Relaxed structures from a DFT study of the aqueous equilibrium [Ni(H2O)6]²⁺ + C4H13N3 ⇌ [Ni(C4H13N3)(H2O)3]²⁺ + 3 H2O; ligand, in any protonation state: diethylenetriamine

They can include metastable forms and fragments. Learned potentials proposed many of the starting structures.

A dissolved species (4 C, 19 H, 3 N, 1 Ni and 3 O atoms, charge +2, triplet), relaxed in B3LYP-D4 in a continuum of water:
30
pbc="F F F"
Ni -0.081 -0.753 -0.552
N -1.714 -0.448 0.721
C -1.644 0.922 1.274
C -1.028 1.869 0.246
N 0.209 1.313 -0.347
C 1.464 1.502 0.415
C 1.641 0.44 1.498
N 1.382 -0.905 0.938
H -2.565 -0.563 0.164
H -1.777 -1.134 1.476
H -2.64 1.296 1.56
H -1.037 0.889 2.187
H -0.841 2.853 0.707
H -1.738 2.015 -0.583
H 0.334 1.737 -1.267
H 2.289 1.423 -0.31
H 1.509 2.508 0.865
H 0.938 0.605 2.324
H 2.656 0.516 1.918
H 1.147 -1.562 1.684
H 2.228 -1.271 0.494
O -0.329 -2.864 -0.725
O -1.413 -0.594 -2.238
O 1.426 -0.926 -2.089
H -1.179 -3.108 -1.125
H -0.304 -3.337 0.122
H -0.901 -0.455 -3.051
H -2.031 0.154 -2.199
H 2.172 -0.314 -1.978
H 1.828 -1.809 -2.131

A dissolved species (4 C, 21 H, 3 N, 1 Ni and 4 O atoms, charge +2, triplet), relaxed in B3LYP-D4 in a continuum of water:
33
pbc="F F F"
Ni 0.868 0.7 -0.212
N -0.945 -0.509 2.81
C -0.731 -1.654 1.909
C -1.35 -1.443 0.531
N -1.092 -0.117 -0.079
C -1.618 -0.044 -1.466
C -0.538 -0.456 -2.456
N 0.639 0.416 -2.261
H -1.934 -0.248 2.848
H -0.683 -0.764 3.764
H -1.158 -2.588 2.313
H 0.353 -1.809 1.821
H -0.959 -2.218 -0.143
H -2.444 -1.586 0.592
H -1.593 0.579 0.476
H -2.511 -0.679 -1.582
H -1.922 0.995 -1.662
H -0.925 -0.4 -3.485
H -0.226 -1.494 -2.27
H 1.469 0.009 -2.697
H 0.489 1.319 -2.718
O 2.799 1.61 -0.361
O 1.971 -1.112 -0.115
O 0.079 2.688 -0.345
O 0.949 1.081 1.84
H 3.381 1.189 -1.015
H -0.205 3.01 0.526
H 1.773 0.791 2.258
H 1.454 -1.905 -0.328
H 0.195 0.557 2.3
H -0.683 2.824 -0.93
H 2.349 -1.286 0.762
H 2.749 2.542 -0.628

A dissolved species (4 C, 17 H, 3 N, 1 Ni and 2 O atoms, charge +2, triplet), relaxed in B3LYP-D4 in a continuum of water:
27
pbc="F F F"
Ni 0.279 0.767 -0.607
N -1.568 -0.06 -0.908
C -1.35 -1.525 -0.907
C -0.487 -1.888 0.293
N 0.74 -1.051 0.316
C 1.237 -0.72 1.67
C 0.382 0.39 2.274
N 0.293 1.515 1.316
H -2.218 0.204 -0.163
H -1.993 0.244 -1.787
H -0.838 -1.789 -1.845
H -2.301 -2.078 -0.872
H -0.229 -2.958 0.278
H -1.054 -1.697 1.215
H 1.478 -1.527 -0.206
H 1.236 -1.605 2.329
H 2.278 -0.377 1.564
H 0.806 0.709 3.239
H -0.639 0.03 2.463
H 1.117 2.118 1.399
H -0.512 2.11 1.528
O -0.029 2.638 -1.511
O 1.137 0.244 -2.434
H 0.719 0.639 -3.218
H -0.458 3.306 -0.951
H 0.773 3.067 -1.851
H 1.201 -0.705 -2.626

A dissolved species (4 C, 19 H, 3 N, 1 Ni and 3 O atoms, charge +2, triplet), relaxed in B3LYP-D4 in a continuum of water:
30
pbc="F F F"
Ni 0.173 0.48 -0.739
N -0.682 1.566 0.832
C -1.253 0.617 1.814
C -1.793 -0.617 1.095
N -0.824 -1.157 0.115
C 0.215 -2.074 0.634
C 1.396 -1.315 1.237
N 1.832 -0.241 0.316
H -1.42 2.157 0.441
H -0.026 2.201 1.29
H -0.46 0.344 2.521
H -2.064 1.079 2.399
H -2.695 -0.341 0.53
H -2.079 -1.385 1.833
H -1.349 -1.653 -0.606
H 0.566 -2.672 -0.221
H -0.204 -2.768 1.382
H 1.116 -0.852 2.191
H 2.212 -2.024 1.448
H 2.342 0.48 0.829
H 2.487 -0.614 -0.376
O -1.503 1.017 -1.982
O 1.265 2.116 -1.57
O 0.771 -0.636 -2.49
H -1.315 0.848 -2.919
H -1.784 1.945 -1.944
H 1.85 2.557 -0.932
H 0.695 2.822 -1.917
H 1.595 -0.3 -2.878
H 0.933 -1.58 -2.334

A dissolved species (4 C, 15 H, 3 N, 1 Ni and 1 O atoms, charge +2, singlet), relaxed in B3LYP-D4 in a continuum of water:
24
pbc="F F F"
Ni -0.644 -0.326 -0.6
N -1.95 0.554 0.523
C -1.27 1.523 1.43
C 0.097 0.945 1.744
N 0.679 0.563 0.433
C 1.916 -0.257 0.444
C 2.121 -0.704 -0.991
N 0.818 -1.251 -1.466
H -2.701 1.012 -0.003
H -2.402 -0.185 1.076
H -1.862 1.701 2.338
H -1.166 2.473 0.887
H 0.746 1.665 2.264
H 0.013 0.035 2.355
H 0.874 1.427 -0.092
H 2.767 0.326 0.826
H 1.746 -1.116 1.109
H 2.373 0.158 -1.625
H 2.923 -1.45 -1.08
H 0.769 -1.233 -2.489
H 0.73 -2.238 -1.196
O -1.985 -1.257 -1.634
H -2.856 -0.833 -1.72
H -1.735 -1.529 -2.534

A dissolved species (4 C, 15 H, 3 N, 1 Ni and 1 O atoms, charge +2, singlet), relaxed in B3LYP-D4 in a continuum of water:
24
pbc="F F F"
Ni 0.293 0.034 0.891
N 1.3 1.6 0.365
C 1.378 1.68 -1.121
C 0.093 1.08 -1.662
N -0.069 -0.215 -0.957
C -1.367 -0.919 -1.107
C -1.34 -2.044 -0.088
N -0.918 -1.443 1.209
H 2.236 1.645 0.781
H 0.787 2.41 0.734
H 1.523 2.716 -1.458
H 2.242 1.082 -1.444
H 0.128 0.93 -2.752
H -0.774 1.71 -1.417
H 0.676 -0.848 -1.279
H -1.494 -1.29 -2.135
H -2.17 -0.201 -0.885
H -0.587 -2.794 -0.37
H -2.315 -2.542 0.002
H -1.732 -1.049 1.696
H -0.534 -2.16 1.833
O 0.637 0.325 2.772
H 0.511 -0.424 3.38
H 1.494 0.718 3.011

A dissolved species (4 C, 15 H, 3 N, 1 Ni and 1 O atoms, charge +2, singlet), relaxed in B3LYP-D4 in a continuum of water:
24
pbc="F F F"
Ni 0.317 0.019 0.891
N 1.327 1.581 0.36
C 1.418 1.648 -1.127
C 0.14 1.041 -1.674
N -0.025 -0.249 -0.958
C -1.318 -0.96 -1.115
C -1.295 -2.075 -0.086
N -0.891 -1.46 1.21
H 2.259 1.627 0.784
H 0.813 2.396 0.716
H 1.565 2.681 -1.471
H 2.286 1.048 -1.436
H 0.185 0.881 -2.761
H -0.731 1.671 -1.442
H 0.726 -0.881 -1.266
H -1.433 -1.341 -2.141
H -2.126 -0.244 -0.908
H -0.535 -2.823 -0.353
H -2.268 -2.579 -0.002
H -1.713 -1.066 1.683
H -0.511 -2.168 1.846
O 0.745 0.241 2.763
H 0.942 1.142 3.072
H 0.124 -0.13 3.414

A dissolved species with 12 outer waters (4 C, 43 H, 3 N, 1 Ni and 15 O atoms, charge +2, triplet), relaxed in B3LYP-D4 in a continuum of water:
66
pbc="F F F"
Ni 0.399 0.325 0.453
N -1.336 0.504 1.639
C -1.391 1.847 2.25
C -0.684 2.866 1.357
N 0.633 2.375 0.905
C 1.759 2.5 1.854
C 1.839 1.313 2.813
N 1.724 0.045 2.065
H -2.147 0.351 1.037
H -1.359 -0.226 2.357
H -2.429 2.176 2.419
H -0.908 1.797 3.234
H -0.591 3.829 1.888
H -1.287 3.038 0.453
H 0.882 2.873 0.05
H 2.68 2.539 1.253
H 1.694 3.44 2.429
H 1.024 1.348 3.547
H 2.783 1.369 3.377
H 1.465 -0.713 2.697
H 2.628 -0.215 1.668
O 0.033 -1.759 0.116
O -0.749 0.755 -1.289
O 2.139 0.378 -0.794
H -0.951 -1.92 0.108
H 0.375 -2.32 0.859
H -0.471 0.207 -2.063
H -1.722 0.575 -1.206
H 2.05 0.728 -1.71
H 2.653 -0.458 -0.871
O -2.729 -0.447 -3.952
H -1.753 -0.554 -3.871
H -3.041 -1.27 -4.357
O -3.335 0.033 -1.321
H -4.059 0.683 -1.159
H -3.296 -0.142 -2.292
O -2.625 -2.19 0.067
H -2.984 -2.161 0.966
H -2.989 -1.388 -0.386
O -5.328 1.862 -0.807
H -5.837 1.643 -0.01
H -4.976 2.749 -0.634
O 1.106 -2.765 -2.135
H 0.816 -3.675 -2.301
H 0.645 -2.475 -1.302
O 1.827 1.434 -3.346
H 2.571 1.8 -3.848
H 1.217 2.189 -3.152
O 3.595 -2.732 1.68
H 4.203 -3.478 1.794
H 3.603 -2.535 0.712
O 0.991 -3.241 2.172
H 1.972 -3.119 2.058
H 0.831 -4.193 2.095
O 0.019 -0.649 -3.533
H 0.441 -1.453 -3.15
H 0.741 0 -3.679
O -0.156 3.129 -2.529
H 0.071 3.839 -1.909
H -0.451 2.371 -1.969
O 3.45 -2.043 -0.974
H 4.237 -2.101 -1.537
H 2.714 -2.464 -1.483
O -0.794 -1.688 3.666
H -1.261 -2.235 4.314
H -0.171 -2.299 3.215
